Relaxed structures from a DFT study of Zn substituting for Si at the Σ11 (113)[1-10] symmetric tilt grain boundary in fluorite CoSi2

They can include metastable forms and reference structures, such as a clean host or a free molecule. Learned potentials proposed many of the starting structures, and made any amorphous part.

A periodic cell (Co32Si63Zn), relaxed in r2SCAN:
96
Lattice="10.6311 0 0 0 10.6311 0 0 0 10.6311" pbc="T T T"
Si 1.324 1.325 1.327
Si 3.971 1.331 1.329
Zn 6.639 1.326 1.329
Si 9.309 1.331 1.327
Si 1.323 3.992 1.329
Si 3.974 3.989 1.323
Si 6.639 4 1.329
Si 9.304 3.989 1.331
Si 1.323 6.64 1.325
Si 3.978 6.646 1.329
Si 6.639 6.639 1.326
Si 9.3 6.646 1.329
Si 1.324 9.3 1.329
Si 3.976 9.291 1.331
Si 6.639 9.293 1.329
Si 9.305 9.29 1.321
Co -0.001 2.661 2.661
Co 5.268 2.699 2.699
Co 2.648 5.318 2.658
Co 7.972 5.319 2.661
Co 5.306 7.967 2.661
Co 10.629 7.969 2.658
Co 2.649 10.625 2.661
Co 8.01 10.588 2.697
Si 1.323 1.33 3.99
Si 3.975 1.32 3.992
Si 6.638 1.331 3.998
Si 9.305 1.329 3.991
Si 1.324 3.985 3.987
Si 3.966 4.004 4.001
Si 6.644 3.99 3.992
Si 9.3 3.992 3.99
Si 1.323 6.646 3.988
Si 3.979 6.64 3.986
Si 6.639 6.646 3.99
Si 9.3 6.639 3.987
Si 1.325 9.296 3.986
Si 3.978 9.3 3.99
Si 6.635 9.29 3.991
Si 9.312 9.29 4.002
Co 2.649 2.657 5.317
Co 7.973 2.661 5.319
Co 5.308 5.317 5.317
Co 10.628 5.316 5.316
Co 2.651 7.97 5.316
Co 7.97 7.969 5.317
Co 5.306 10.625 5.32
Co 10.629 10.628 5.318
Si 1.325 1.324 6.642
Si 3.978 1.331 6.644
Si 6.64 1.325 6.642
Si 9.3 1.33 6.644
Si 1.323 3.988 6.644
Si 3.978 3.985 6.641
Si 6.639 3.992 6.644
Si 9.301 3.985 6.642
Si 1.324 6.64 6.642
Si 3.981 6.646 6.645
Si 6.64 6.639 6.641
Si 9.297 6.646 6.644
Si 1.324 9.303 6.645
Si 3.98 9.295 6.642
Si 6.639 9.3 6.645
Si 9.3 9.295 6.642
Co 5.306 2.662 7.966
Co 10.629 2.657 7.969
Co 2.65 5.316 7.97
Co 7.97 5.317 7.969
Co 5.309 7.968 7.969
Co 10.629 7.97 7.97
Co 2.651 10.628 7.969
Co 7.973 10.624 7.967
Si 1.324 1.33 9.298
Si 3.975 1.33 9.292
Si 6.64 1.331 9.289
Si 9.305 1.319 9.292
Si 1.324 3.985 9.296
Si 3.978 3.992 9.298
Si 6.635 3.989 9.292
Si 9.311 4.003 9.287
Si 1.324 6.646 9.302
Si 3.979 6.639 9.297
Si 6.639 6.646 9.299
Si 9.3 6.639 9.296
Si 1.325 9.295 9.297
Si 3.968 9.289 9.287
Si 6.644 9.29 9.292
Si 9.301 9.3 9.298
Co 2.647 2.661 10.625
Co 8.009 2.697 10.588
Co 5.305 5.318 10.625
Co 10.628 5.316 10.628
Co 2.651 7.969 10.629
Co 7.973 7.966 10.625
Co 0.002 10.625 10.625
Co 5.271 10.59 10.588

A periodic cell (Co60Si119Zn), relaxed in r2SCAN with the first 26 atoms held:
180
Lattice="9.3966 6.233 0 -5.638 6.233 0 0 0 24.167" pbc="T T T"
Si -1.751 3.025 0.036
Si 1.753 2.995 0.038
Si 3.632 9.229 0.038
Si 0.128 9.258 0.036
Si -3.774 4.719 1.103
Si 3.744 4.719 1.103
Si 0.012 4.784 1.135
Si 1.891 11.017 1.135
Si -1.89 6.442 1.382
Si 5.627 6.442 1.382
Si 0.009 0.153 1.489
Si 1.889 6.386 1.489
Si 1.903 6.186 22.574
Si 3.783 12.419 22.574
Si -1.891 6.326 22.694
Si 5.626 6.326 22.694
Co -0.003 2.228 22.853
Co 1.876 8.461 22.853
Si -3.765 4.527 23.04
Si 3.752 4.527 23.04
Si -0.001 4.692 23.037
Si 1.878 10.925 23.037
Co -3.831 6.83 24.094
Co 3.687 6.83 24.094
Co 0.06 6.886 24.142
Co 7.578 6.886 24.142
Co -1.873 4.11 2.03
Co 5.645 4.111 2.032
Co 1.87 4.046 2.054
Co 3.749 10.279 2.054
Si 1.883 1.768 2.287
Si -0.001 8.034 2.285
Si 3.762 8 2.287
Si 7.516 8.033 2.285
Si -0.012 3.493 3.288
Si 3.769 3.493 3.275
Si 1.867 9.727 3.29
Si 5.648 9.723 3.272
Co 5.643 7.443 3.449
Co -0.002 1.216 3.48
Co -1.874 7.445 3.451
Co 1.876 7.45 3.481
Si -1.876 5.203 4.05
Si 1.878 5.196 4.046
Si 3.758 11.428 4.046
Si 5.64 5.202 4.054
Si -3.752 6.882 4.72
Si -0.005 6.897 4.746
Si 3.764 6.883 4.719
Si 7.512 6.894 4.742
Co -3.755 4.631 5.245
Co -0.002 4.641 5.257
Co 3.76 4.633 5.251
Co 1.879 10.873 5.261
Si -0.003 2.333 5.55
Si -1.871 8.56 5.544
Si 5.644 8.557 5.543
Si 1.875 8.566 5.553
Si -1.881 4.065 6.437
Si 1.878 4.061 6.424
Si 5.636 4.07 6.441
Si 3.763 10.288 6.421
Co 1.883 1.75 6.72
Co 3.76 7.98 6.72
Co -0.001 8.006 6.766
Co 7.517 8 6.758
Si -3.759 5.741 7.237
Si 0.005 5.748 7.246
Si 3.75 5.739 7.25
Si 7.527 5.744 7.256
Si 0.005 1.195 7.942
Si -1.884 7.435 7.955
Si 1.885 7.434 7.952
Si 5.635 7.431 7.953
Co -1.881 5.198 8.496
Co 1.871 5.182 8.498
Co 5.634 5.2 8.5
Co 3.775 11.407 8.49
Si -1.885 2.901 8.737
Si 1.89 2.866 8.664
Si -0.007 9.147 8.742
Si 3.771 9.091 8.669
Si -3.666 4.599 9.695
Si -0.081 4.633 9.678
Si 3.83 4.618 9.693
Si 1.817 10.876 9.673
Co 0.03 2.348 9.974
Co -1.903 8.532 10.01
Co 5.62 8.519 10.008
Co 1.906 8.593 9.987
Si 0 0.07 10.452
Si 1.844 6.306 10.473
Si 5.651 6.147 10.636
Si -1.867 6.17 10.598
Co 1.858 3.997 10.746
Co 3.786 10.233 10.745
Si 1.877 1.568 10.946
Si 3.757 7.797 10.948
Si 7.534 7.946 10.95
Si 0.011 7.971 10.957
Co 3.576 5.618 11.943
Co 7.698 5.667 11.895
Co -3.812 5.61 12.036
Co 0.057 5.64 11.999
Si 0.087 3.245 12.109
Si 3.611 3.248 12.119
Si 2.046 9.496 12.128
Si 5.527 9.455 12.117
Si 1.862 1.47 13.214
Si 3.781 7.675 13.234
Si 7.5 7.739 13.198
Si 0.02 7.76 13.186
Zn 5.656 5.958 13.393
Si -1.866 6.048 13.453
Si 1.87 6.095 13.563
Si 3.739 12.331 13.558
Co 0.004 2.2 14.134
Co -1.887 8.372 14.109
Co 1.898 8.423 14.139
Co 5.634 8.468 14.142
Si -3.76 4.495 14.356
Si -0.003 4.482 14.363
Si 3.784 4.455 14.389
Si 1.85 10.71 14.404
Si -1.882 2.769 15.361
Si 1.891 2.759 15.37
Si -0.006 8.979 15.369
Si 3.762 9 15.379
Co -1.879 5.055 15.531
Co 1.883 5.032 15.563
Co 5.628 5 15.647
Co 3.756 11.282 15.565
Si -0.001 1.065 16.133
Si -1.88 7.291 16.14
Si 1.881 7.286 16.135
Si 5.635 7.287 16.122
Si -3.753 5.591 16.826
Si -0.002 5.595 16.805
Si 7.514 5.607 16.828
Si 3.757 5.588 16.851
Co 1.88 1.613 17.344
Co 0 7.838 17.345
Co 3.755 7.848 17.35
Co 7.52 7.86 17.339
Si -1.885 3.933 17.627
Si 1.885 3.92 17.64
Si 3.761 10.158 17.638
Si 5.629 3.909 17.666
Si 0.001 2.191 18.517
Si -1.878 8.416 18.529
Si 1.878 8.423 18.52
Si 5.639 8.417 18.522
Co -3.756 4.484 18.849
Co -0.002 4.5 18.81
Co 1.885 10.73 18.825
Co 3.751 4.479 18.869
Si -3.766 6.74 19.336
Si 0.007 6.74 19.34
Si 3.751 6.738 19.338
Si 7.524 6.743 19.331
Si -1.874 5.051 20.039
Si 1.869 5.053 20.042
Si 5.644 5.053 20.043
Si 3.758 11.287 20.039
Co 0 1.07 20.591
Co -1.877 7.288 20.593
Co 1.878 7.301 20.595
Co 5.64 7.292 20.591
Si 3.762 3.343 20.833
Si -0.008 3.386 20.76
Si 1.873 9.617 20.766
Si 5.644 9.581 20.823
Si 1.951 1.623 21.767
Si -0.08 7.878 21.787
Si 3.831 7.857 21.767
Si 7.438 7.879 21.783
Co 1.849 3.907 22.084
Co -1.854 3.96 22.096
Co 5.662 3.959 22.098
Co 3.73 10.142 22.083

A periodic cell (Co60Si119Zn), relaxed in r2SCAN with the first 26 atoms held:
180
Lattice="9.3966 6.233 0 -5.638 6.233 0 0 0 24.167" pbc="T T T"
Si -1.751 3.025 0.036
Si 1.753 2.995 0.038
Si 3.632 9.229 0.038
Si 0.128 9.258 0.036
Si -3.774 4.719 1.103
Si 3.744 4.719 1.103
Si 0.012 4.784 1.135
Si 1.891 11.017 1.135
Si -1.89 6.442 1.382
Si 5.627 6.442 1.382
Si 0.009 0.153 1.489
Si 1.889 6.386 1.489
Si 1.903 6.186 22.574
Si 3.783 12.419 22.574
Si -1.891 6.326 22.694
Si 5.626 6.326 22.694
Co -0.003 2.228 22.853
Co 1.876 8.461 22.853
Si -3.765 4.527 23.04
Si 3.752 4.527 23.04
Si -0.001 4.692 23.037
Si 1.878 10.925 23.037
Co -3.831 6.83 24.094
Co 3.687 6.83 24.094
Co 0.06 6.886 24.142
Co 7.578 6.886 24.142
Co -1.873 4.11 2.03
Co 5.645 4.11 2.031
Co 1.869 4.045 2.054
Co 3.749 10.279 2.056
Si 1.882 1.766 2.285
Si 0 8.033 2.285
Si 3.761 8 2.288
Si 7.516 8.034 2.285
Si -0.013 3.492 3.287
Si 3.769 3.49 3.272
Si 1.867 9.729 3.294
Si 5.648 9.726 3.276
Co -1.875 7.444 3.45
Co -0.003 1.216 3.48
Co 5.642 7.445 3.451
Co 1.876 7.45 3.482
Si 1.879 5.196 4.046
Si 3.757 11.428 4.05
Si -1.879 5.202 4.052
Si 5.643 5.204 4.053
Si -3.753 6.88 4.717
Si -0.006 6.895 4.748
Si 3.763 6.884 4.725
Si 7.511 6.897 4.745
Co 3.765 4.632 5.242
Co -3.756 4.633 5.253
Co -0.006 4.639 5.253
Co 1.878 10.876 5.267
Si -1.871 8.559 5.542
Si 5.643 8.56 5.545
Si -0.005 2.332 5.551
Si 1.873 8.567 5.558
Si 1.881 4.049 6.409
Si -1.878 4.071 6.445
Si 5.632 4.075 6.447
Si 3.76 10.301 6.434
Co 1.883 1.739 6.716
Co 3.758 7.992 6.723
Co -0.001 8.007 6.763
Co 7.514 8.005 6.764
Si 3.742 5.745 7.238
Si -3.756 5.734 7.253
Si 0.016 5.745 7.251
Si 7.519 5.75 7.26
Si 0.004 1.201 7.943
Si -1.878 7.428 7.95
Si 1.881 7.431 7.973
Si 5.628 7.447 7.955
Co 1.883 5.123 8.438
Co -1.864 5.193 8.513
Co 5.614 5.218 8.508
Co 3.764 11.427 8.51
Si 1.89 2.84 8.668
Si -1.88 2.906 8.743
Si 3.766 9.111 8.672
Si -0.018 9.155 8.736
Si -3.671 4.617 9.701
Si -0.047 4.642 9.717
Si 3.817 4.614 9.724
Si 1.801 10.905 9.681
Co 0.019 2.327 9.989
Co -1.898 8.504 10.003
Co 5.613 8.539 10.012
Co 1.902 8.671 9.97
Si -0.024 0.072 10.497
Si -1.857 6.159 10.621
Si 5.636 6.169 10.619
Zn 1.845 6.314 10.558
Co 1.885 3.929 10.747
Co 3.77 10.271 10.771
Si 3.739 7.819 10.94
Si 0.021 7.989 10.949
Si 1.883 1.557 10.95
Si 7.517 7.96 10.957
Co 7.598 5.668 12.016
Si 0.078 3.25 12.121
Si 3.688 3.218 12.115
Co -3.835 5.615 12.068
Co -0.018 5.603 12.114
Co 3.775 5.57 12.125
Si 2.001 9.497 12.118
Si 5.495 9.459 12.123
Si 1.868 1.48 13.223
Si 0.008 7.744 13.188
Si 3.751 7.694 13.214
Si 7.532 7.766 13.191
Si -1.888 6.041 13.492
Si 5.661 6.046 13.485
Si 1.872 6.067 13.543
Si 3.747 12.332 13.58
Co 0.009 2.192 14.149
Co -1.887 8.369 14.127
Co 1.887 8.427 14.129
Co 5.635 8.382 14.121
Si 3.765 4.449 14.372
Si -3.76 4.454 14.376
Si -0.01 4.482 14.374
Si 1.877 10.708 14.373
Si -1.886 2.759 15.366
Si 1.889 2.759 15.377
Si -0.007 8.986 15.357
Si 3.766 8.982 15.373
Co 5.641 5.035 15.548
Co -1.892 5.035 15.556
Co 1.884 5.033 15.569
Co 3.758 11.262 15.57
Si 0.001 1.051 16.139
Si -1.88 7.279 16.144
Si 1.881 7.285 16.126
Si 5.635 7.28 16.138
Si -3.758 5.586 16.837
Si -0.004 5.597 16.805
Si 3.765 5.584 16.827
Si 7.514 5.598 16.813
Co 1.881 1.609 17.349
Co 0.001 7.848 17.338
Co 3.76 7.84 17.347
Co 7.515 7.848 17.34
Si -1.888 3.922 17.64
Si 1.885 3.917 17.64
Si 5.634 3.921 17.634
Si 3.763 10.147 17.64
Si -0.001 2.189 18.517
Si -1.876 8.416 18.527
Si 1.88 8.421 18.515
Si 5.639 8.415 18.528
Co 0 4.499 18.811
Co 1.88 10.73 18.814
Co -3.761 4.48 18.857
Co 3.761 4.481 18.851
Si -3.766 6.737 19.34
Si 0.007 6.742 19.333
Si 3.751 6.737 19.338
Si 7.524 6.741 19.334
Si -1.873 5.052 20.041
Si 1.875 5.052 20.035
Si 5.645 5.051 20.04
Si 3.753 11.285 20.04
Co -0.001 1.069 20.592
Co -1.876 7.29 20.591
Co 1.879 7.3 20.592
Co 5.64 7.288 20.592
Si 3.765 3.346 20.826
Si -0.007 3.386 20.761
Si 1.872 9.617 20.762
Si 5.643 9.578 20.828
Si 1.951 1.624 21.766
Si -0.079 7.878 21.783
Si 3.83 7.856 21.765
Si 7.438 7.878 21.784
Co 1.85 3.908 22.081
Co -1.854 3.959 22.097
Co 5.663 3.96 22.097
Co 3.729 10.141 22.083

A periodic cell (Co60Si119Zn), relaxed in r2SCAN with the first 26 atoms held:
180
Lattice="9.3966 6.233 0 -5.638 6.233 0 0 0 24.167" pbc="T T T"
Si -1.751 3.025 0.036
Si 1.753 2.995 0.038
Si 3.632 9.229 0.038
Si 0.128 9.258 0.036
Si -3.774 4.719 1.103
Si 3.744 4.719 1.103
Si 0.012 4.784 1.135
Si 1.891 11.017 1.135
Si -1.89 6.442 1.382
Si 5.627 6.442 1.382
Si 0.009 0.153 1.489
Si 1.889 6.386 1.489
Si 1.903 6.186 22.574
Si 3.783 12.419 22.574
Si -1.891 6.326 22.694
Si 5.626 6.326 22.694
Co -0.003 2.228 22.853
Co 1.876 8.461 22.853
Si -3.765 4.527 23.04
Si 3.752 4.527 23.04
Si -0.001 4.692 23.037
Si 1.878 10.925 23.037
Co -3.831 6.83 24.094
Co 3.687 6.83 24.094
Co 0.06 6.886 24.142
Co 7.578 6.886 24.142
Co -1.873 4.11 2.031
Co 5.644 4.11 2.031
Co 1.87 4.046 2.055
Co 3.749 10.278 2.053
Si 1.882 1.768 2.288
Si -0.001 8.033 2.285
Si 3.761 8 2.288
Si 7.515 8.034 2.285
Si -0.013 3.494 3.29
Si 3.768 3.492 3.276
Si 1.867 9.724 3.288
Si 5.647 9.722 3.272
Co -0.004 1.217 3.481
Co -1.875 7.445 3.451
Co 1.876 7.448 3.481
Co 5.641 7.443 3.451
Si 1.877 5.195 4.048
Si 3.755 11.429 4.043
Si -1.879 5.203 4.052
Si 5.639 5.201 4.054
Si -3.754 6.883 4.721
Si -0.007 6.895 4.744
Si 3.763 6.882 4.722
Si 7.51 6.894 4.744
Co -3.762 4.631 5.243
Co -0.002 4.641 5.261
Co 3.758 4.632 5.253
Co 1.879 10.871 5.256
Si -1.875 8.558 5.545
Si 5.641 8.557 5.545
Si -0.007 2.333 5.55
Si 1.873 8.564 5.553
Si -1.886 4.065 6.431
Si 1.878 4.062 6.431
Si 5.637 4.062 6.435
Si 3.758 10.289 6.426
Co 1.876 1.752 6.721
Co 3.755 7.98 6.724
Co -0.001 8 6.763
Co 7.515 8.002 6.762
Si -3.776 5.741 7.235
Si 7.53 5.745 7.244
Si 0.007 5.744 7.256
Si 3.75 5.737 7.253
Si 0.002 1.198 7.948
Si -1.888 7.434 7.949
Si 1.881 7.426 7.959
Si 5.63 7.431 7.953
Co -1.895 5.197 8.478
Co 1.879 5.177 8.515
Co 5.647 5.194 8.485
Co 3.756 11.412 8.502
Si -1.884 2.911 8.734
Si 1.879 2.87 8.671
Si -0.006 9.136 8.741
Si 3.76 9.091 8.675
Si -3.684 4.607 9.688
Si -0.085 4.634 9.671
Si 3.846 4.613 9.689
Si 1.807 10.855 9.678
Co 0.03 2.346 9.987
Co -1.917 8.536 9.994
Co 5.617 8.536 10.002
Co 1.902 8.568 10.002
Si -0.021 0.069 10.48
Si 1.852 6.289 10.517
Si -1.902 6.174 10.568
Si 5.674 6.172 10.578
Co 1.881 4.017 10.781
Co 3.758 10.245 10.757
Si 7.524 7.959 10.949
Si 1.876 1.575 10.954
Si 3.766 7.79 10.951
Si -0.012 7.948 10.952
Co -0.049 5.646 11.888
Co 3.824 5.585 11.943
Co 7.614 5.665 11.998
Si 3.699 3.236 12.112
Si 0.077 3.281 12.118
Co -3.849 5.604 12.054
Si 5.487 9.449 12.119
Si 2.003 9.488 12.12
Si 1.869 1.481 13.217
Si 0.035 7.737 13.198
Si 3.719 7.676 13.233
Si 7.531 7.768 13.183
Si -1.873 6.037 13.449
Si 5.648 6.041 13.447
Zn 1.863 6.013 13.493
Si 3.753 12.345 13.573
Co 0.007 2.207 14.14
Co -1.883 8.365 14.115
Co 5.628 8.368 14.112
Co 1.884 8.515 14.152
Si -3.76 4.451 14.361
Si 0.016 4.493 14.399
Si 3.744 4.456 14.382
Si 1.875 10.757 14.352
Si 1.896 2.745 15.386
Si -1.891 2.761 15.358
Si -0.019 8.997 15.357
Si 3.775 8.992 15.374
Co -1.89 5.04 15.534
Co 5.635 5.051 15.534
Co 3.763 11.274 15.564
Co 1.89 4.994 15.668
Si 0.003 1.06 16.134
Si -1.883 7.283 16.141
Si 1.879 7.291 16.114
Si 5.637 7.29 16.141
Si -3.752 5.582 16.83
Si -0.009 5.603 16.818
Si 3.77 5.59 16.846
Si 7.513 5.605 16.807
Co 3.765 7.848 17.35
Co -0.006 7.857 17.338
Co 7.517 7.855 17.336
Co 1.881 1.595 17.357
Si -1.885 3.929 17.633
Si 5.632 3.931 17.631
Si 3.765 10.154 17.637
Si 1.887 3.9 17.672
Si -0.001 2.189 18.518
Si -1.877 8.417 18.531
Si 1.878 8.422 18.51
Si 5.642 8.418 18.529
Co -0.006 4.499 18.821
Co 1.881 10.734 18.807
Co -3.758 4.481 18.853
Co 3.768 4.48 18.866
Si -3.766 6.734 19.348
Si 0.007 6.743 19.331
Si 3.751 6.738 19.338
Si 7.526 6.744 19.332
Si -1.876 5.053 20.044
Si 1.875 5.053 20.039
Si 5.65 5.053 20.043
Si 3.753 11.284 20.036
Co -0.001 1.068 20.594
Co -1.876 7.289 20.594
Co 1.878 7.304 20.591
Co 5.642 7.29 20.591
Si 3.767 3.344 20.832
Si -0.009 3.384 20.765
Si 1.872 9.619 20.758
Si 5.644 9.58 20.827
Si 1.952 1.623 21.769
Si -0.079 7.879 21.785
Si 3.83 7.856 21.765
Si 7.437 7.878 21.785
Co 1.85 3.908 22.082
Co -1.855 3.959 22.099
Co 5.664 3.96 22.098
Co 3.729 10.142 22.081

A periodic cell (Co60Si119Zn), relaxed in r2SCAN with the first 26 atoms held:
180
Lattice="9.3966 6.233 0 -5.638 6.233 0 0 0 24.167" pbc="T T T"
Si -1.751 3.025 0.036
Si 1.753 2.995 0.038
Si 3.632 9.229 0.038
Si 0.128 9.258 0.036
Si -3.774 4.719 1.103
Si 3.744 4.719 1.103
Si 0.012 4.784 1.135
Si 1.891 11.017 1.135
Si -1.89 6.442 1.382
Si 5.627 6.442 1.382
Si 0.009 0.153 1.489
Si 1.889 6.386 1.489
Si 1.903 6.186 22.574
Si 3.783 12.419 22.574
Si -1.891 6.326 22.694
Si 5.626 6.326 22.694
Co -0.003 2.228 22.853
Co 1.876 8.461 22.853
Si -3.765 4.527 23.04
Si 3.752 4.527 23.04
Si -0.001 4.692 23.037
Si 1.878 10.925 23.037
Co -3.831 6.83 24.094
Co 3.687 6.83 24.094
Co 0.06 6.886 24.142
Co 7.578 6.886 24.142
Co -1.873 4.112 2.033
Co 5.644 4.112 2.033
Co 1.87 4.048 2.056
Co 3.749 10.28 2.054
Si 1.883 1.769 2.288
Si 0 8.035 2.286
Si 3.761 8.001 2.285
Si 7.516 8.035 2.285
Si -0.012 3.499 3.294
Si 3.768 3.497 3.28
Si 1.868 9.73 3.291
Si 5.648 9.73 3.277
Co 5.641 7.447 3.45
Co -0.003 1.22 3.48
Co -1.874 7.447 3.451
Co 1.878 7.451 3.481
Si 3.758 11.433 4.046
Si -1.875 5.206 4.055
Si 1.879 5.197 4.051
Si 5.639 5.205 4.055
Si -3.752 6.89 4.722
Si -0.004 6.899 4.743
Si 3.765 6.887 4.725
Si 7.511 6.9 4.742
Co -3.757 4.642 5.25
Co 0 4.645 5.267
Co 3.759 4.638 5.256
Co 1.88 10.879 5.26
Si -1.872 8.563 5.548
Si 1.88 8.571 5.549
Si 5.641 8.566 5.542
Si -0.004 2.339 5.554
Si -1.884 4.078 6.445
Si 1.88 4.065 6.442
Si 5.639 4.076 6.442
Si 3.762 10.304 6.433
Co 1.879 1.756 6.724
Co 3.76 7.993 6.726
Co 0.009 8.008 6.756
Co 7.511 8.01 6.755
Si -3.77 5.75 7.25
Si 7.537 5.756 7.249
Si 3.754 5.747 7.253
Si 0.006 5.754 7.258
Si 0.001 1.211 7.952
Si 1.886 7.438 7.953
Si 5.634 7.445 7.954
Si -1.88 7.453 7.957
Co -1.895 5.21 8.501
Co 1.88 5.194 8.518
Co 5.652 5.215 8.496
Co 3.765 11.419 8.515
Si -1.911 2.917 8.731
Si 1.886 2.864 8.695
Si 3.768 9.103 8.678
Si 0.026 9.153 8.729
Si -3.674 4.61 9.725
Si -0.078 4.646 9.682
Si 3.845 4.629 9.695
Si 1.81 10.866 9.689
Co -0.047 2.392 9.95
Co 5.601 8.525 10.016
Co -1.819 8.604 9.96
Co 1.923 8.574 9.999
Si -0.05 0.078 10.503
Si 1.857 6.295 10.503
Si -1.844 6.174 10.612
Si 5.651 6.167 10.606
Co 1.878 4.016 10.773
Co 3.765 10.261 10.776
Zn 1.892 1.458 10.867
Si 3.76 7.791 10.96
Si 0.015 7.971 10.954
Si 7.514 7.972 10.957
Co 7.577 5.647 12.017
Co 0.073 5.652 12.02
Si 0.135 3.247 12.104
Si 3.618 3.217 12.099
Co 3.695 5.602 12.06
Si 5.517 9.444 12.13
Si 1.999 9.483 12.122
Co -3.824 5.569 12.158
Si 1.864 1.452 13.218
Si 3.745 7.696 13.224
Si 0.009 7.753 13.186
Si 7.53 7.751 13.19
Si -1.867 6.028 13.473
Si 5.645 6.032 13.465
Si 1.868 6.09 13.571
Si 3.739 12.316 13.581
Co 0.011 2.189 14.134
Co -1.893 8.36 14.109
Co 1.885 8.429 14.14
Co 5.63 8.356 14.125
Si 3.756 4.441 14.349
Si -3.76 4.441 14.375
Si -0.004 4.473 14.356
Si 1.872 10.707 14.377
Si -1.889 2.748 15.359
Si 1.89 2.738 15.373
Si -0.015 8.982 15.357
Si 3.768 8.982 15.377
Co -1.878 5.024 15.543
Co 5.625 5.028 15.534
Co 1.881 5.022 15.561
Co 3.754 11.255 15.577
Si 0.004 1.045 16.13
Si -1.884 7.271 16.133
Si 1.879 7.278 16.131
Si 5.634 7.27 16.144
Si -3.752 5.578 16.824
Si -0.003 5.591 16.805
Si 3.76 5.578 16.827
Si 7.504 5.591 16.807
Co 1.882 1.601 17.35
Co -0.004 7.843 17.333
Co 3.758 7.834 17.348
Co 7.517 7.842 17.335
Si -1.885 3.916 17.635
Si 1.884 3.909 17.637
Si 5.629 3.917 17.631
Si 3.761 10.141 17.645
Si 0.001 2.184 18.515
Si -1.877 8.411 18.527
Si 1.876 8.417 18.515
Si 5.64 8.412 18.525
Co -3.758 4.478 18.85
Co 0.001 4.495 18.81
Co 1.874 10.728 18.811
Co 3.758 4.477 18.85
Si -3.767 6.734 19.341
Si 0.006 6.739 19.331
Si 3.75 6.734 19.339
Si 7.524 6.739 19.333
Si -1.872 5.05 20.038
Si 1.874 5.05 20.035
Si 5.642 5.05 20.04
Si 3.752 11.283 20.035
Co -0.002 1.067 20.593
Co -1.876 7.287 20.591
Co 1.878 7.3 20.592
Co 5.64 7.288 20.59
Si 3.764 3.344 20.826
Si -0.007 3.383 20.76
Si 1.871 9.617 20.76
Si 5.643 9.578 20.826
Si 1.951 1.623 21.764
Si -0.079 7.878 21.783
Si 3.83 7.856 21.765
Si 7.437 7.878 21.784
Co 1.85 3.908 22.081
Co -1.854 3.959 22.096
Co 5.662 3.959 22.097
Co 3.729 10.141 22.081
